Relaxed structures from a DFT study of Mo vacancy in Al5Mo (R-3c)

They can include metastable forms and reference structures, such as a clean host or a free molecule. Learned potentials proposed many of the starting structures, and made any amorphous part.

A periodic cell (Al160Mo31), relaxed in r2SCAN:
191
Lattice="9.8071 5.6621 8.7374 -9.8071 5.6621 8.7374 0 -11.3243 8.7374" pbc="T T T"
Al -1.591 -0.068 2.197
Al 0.763 1.404 2.196
Al -0.012 -2.85 4.311
Al -2.44 1.426 4.304
Al 2.449 1.414 4.312
Mo -2.451 -1.416 4.368
Mo 2.449 -1.42 4.37
Al -0.002 -0.01 4.443
Mo -4.91 2.835 4.373
Mo 0.001 2.823 4.374
Al -3.214 0.014 6.545
Al -3.286 2.796 6.545
Al 6.51 2.788 6.55
Al 4.122 4.24 6.548
Al -0.879 -7.018 6.593
Al -0.796 -4.298 6.571
Al 1.599 -2.801 6.551
Al -0.85 -1.478 6.555
Al 4.058 -1.463 6.553
Al 1.684 -0.005 6.556
Al -5.743 1.463 6.555
Al -0.843 1.458 6.555
Al 4.059 1.458 6.554
Al 1.605 2.787 6.554
Al -5.671 4.248 6.555
Al 0.039 -8.507 8.666
Al -2.459 -4.207 8.666
Al 2.455 -4.244 8.678
Mo -4.905 -2.825 8.735
Mo 0.004 -2.826 8.738
Al -4.899 -0.002 8.675
Al 0 -0.004 8.674
Al 4.905 -0.002 8.679
Mo -7.355 1.415 8.737
Mo -2.45 1.412 8.741
Mo 2.452 1.415 8.737
Mo 7.354 1.419 8.732
Al -7.358 4.248 8.675
Al -2.451 4.246 8.675
Al 7.357 4.243 8.678
Al 2.451 4.251 8.675
Mo -9.804 5.656 8.738
Mo -4.907 5.663 8.741
Mo 0.003 5.665 8.741
Mo 4.9 5.657 8.735
Al 0.032 -5.636 8.807
Al -2.452 -1.412 8.796
Al 2.453 -1.42 8.798
Al -4.901 2.831 8.795
Al 0 2.833 8.795
Al 4.904 2.834 8.799
Al -1.614 -8.41 10.88
Al 3.277 -8.447 10.922
Al 0.783 -7.122 10.903
Al -1.717 -5.686 10.88
Al 3.199 -5.665 10.919
Al -4.031 -4.255 10.903
Al 0.855 -4.176 10.934
Al 5.745 -4.203 10.919
Al -6.5 -2.891 10.919
Al -1.597 -2.873 10.933
Al 3.309 -2.871 10.928
Al -4.13 -1.432 10.922
Al 0.782 -1.409 10.925
Al 5.682 -1.418 10.929
Al -6.509 0.04 10.917
Al -1.605 0.042 10.924
Al 3.299 0.044 10.919
Al 8.191 0.035 10.929
Al -4.059 1.366 10.921
Al 0.846 1.373 10.919
Al 5.747 1.373 10.919
Al -6.588 2.828 10.919
Al -1.685 2.831 10.922
Al 3.221 2.836 10.917
Al 8.119 2.817 10.928
Al -8.966 4.274 10.926
Al -4.06 4.291 10.922
Al 0.847 4.294 10.921
Al 5.754 4.309 10.919
Al -6.515 5.616 10.924
Al -1.609 5.617 10.922
Al 3.306 5.632 10.922
Al -4.899 -5.678 13.041
Al -0.015 -5.658 13.041
Al 4.895 -5.665 13.031
Al -7.348 -1.422 13.031
Al -2.449 -1.417 13.049
Al 2.475 -1.417 13.049
Al -4.903 2.829 13.044
Al 0.002 2.832 13.044
Al 4.906 2.841 13.031
Al -2.453 7.079 13.044
Al 2.452 7.081 13.049
Mo 4.899 -8.493 13.103
Al -2.451 -7.078 13.107
Mo 7.349 -4.251 13.1
Mo -7.355 -4.247 13.105
Mo -2.445 -4.243 13.111
Mo 2.452 -4.247 13.105
Al 7.356 -1.416 13.104
Mo -9.8 -0.004 13.1
Mo -4.901 -0.005 13.103
Mo 0.005 0 13.108
Mo 4.904 0.008 13.1
Mo -2.451 4.247 13.105
Mo 2.455 4.251 13.103
Al 2.43 -7.077 13.162
Al -4.893 -2.851 13.162
Al 0.01 -2.828 13.18
Al 4.919 -2.836 13.17
Al -7.355 1.412 13.162
Al -2.45 1.414 13.167
Al 2.455 1.417 13.162
Al 7.344 1.405 13.17
Al -4.905 5.661 13.167
Al 0.001 5.664 13.167
Al 4.916 5.681 13.162
Al -0.778 -7.076 15.282
Al -8.21 -5.603 15.292
Al -3.29 -5.63 15.282
Al 1.595 -5.622 15.283
Al 6.502 -5.621 15.278
Al -5.735 -4.301 15.283
Al -0.84 -4.29 15.292
Al 4.05 -4.318 15.276
Al 8.935 -4.239 15.308
Al -8.092 -2.828 15.276
Al -3.216 -2.835 15.292
Al 1.705 -2.829 15.292
Al 6.621 -2.807 15.331
Al -5.732 -1.382 15.285
Al -0.837 -1.371 15.294
Al 4.121 -1.372 15.308
Al -8.189 -0.053 15.278
Al 6.518 -0.084 15.331
Al -3.291 -0.045 15.292
Al 1.627 -0.046 15.289
Al -5.669 1.412 15.287
Al -0.761 1.414 15.29
Al 4.141 1.427 15.278
Al -3.294 2.876 15.289
Al 1.612 2.877 15.287
Al 6.495 2.899 15.276
Al -0.843 4.202 15.289
Al 4.063 4.219 15.286
Al -3.217 5.662 15.289
Al 1.685 5.665 15.292
Al -0.844 7.127 15.29
Al 1.607 8.453 15.294
Al 4.873 -2.858 17.404
Al -4.906 -2.834 17.413
Al 0.003 -2.83 17.412
Al -2.45 1.417 17.416
Al 2.449 1.416 17.415
Al -0.002 5.662 17.416
Al 7.363 -4.287 17.544
Al -7.352 -4.248 17.533
Al -2.453 -4.249 17.532
Al 2.45 -4.249 17.533
Mo -7.349 -1.417 17.473
Mo -2.451 -1.416 17.474
Mo 2.446 -1.415 17.476
Al -4.906 -0.002 17.537
Al 0.004 0.003 17.536
Al 4.865 0.014 17.544
Mo -4.906 2.828 17.47
Mo 0.004 2.83 17.47
Al -2.451 4.246 17.536
Al 2.455 4.245 17.537
Al -0.004 8.495 17.536
Al 5.701 -4.195 19.64
Al 5.783 -1.475 19.618
Al -4.142 -4.245 19.658
Al 0.766 -4.243 19.661
Al -1.612 -2.786 19.657
Al 3.287 -2.779 19.671
Al -4.066 -1.46 19.655
Al 0.83 -1.45 19.663
Al -1.687 0.004 19.656
Al 3.189 -0.004 19.672
Al 0.832 1.469 19.666
Al -1.613 2.798 19.666
Al 0.768 4.245 19.656
Al 0.841 7.03 19.656
Mo -0.002 -2.827 21.845
Al -0.01 0.02 21.786
Al -2.454 -1.414 21.899
Al 2.445 -1.409 21.918
Al -0.003 2.846 21.907
Al -0.773 -1.399 24.026
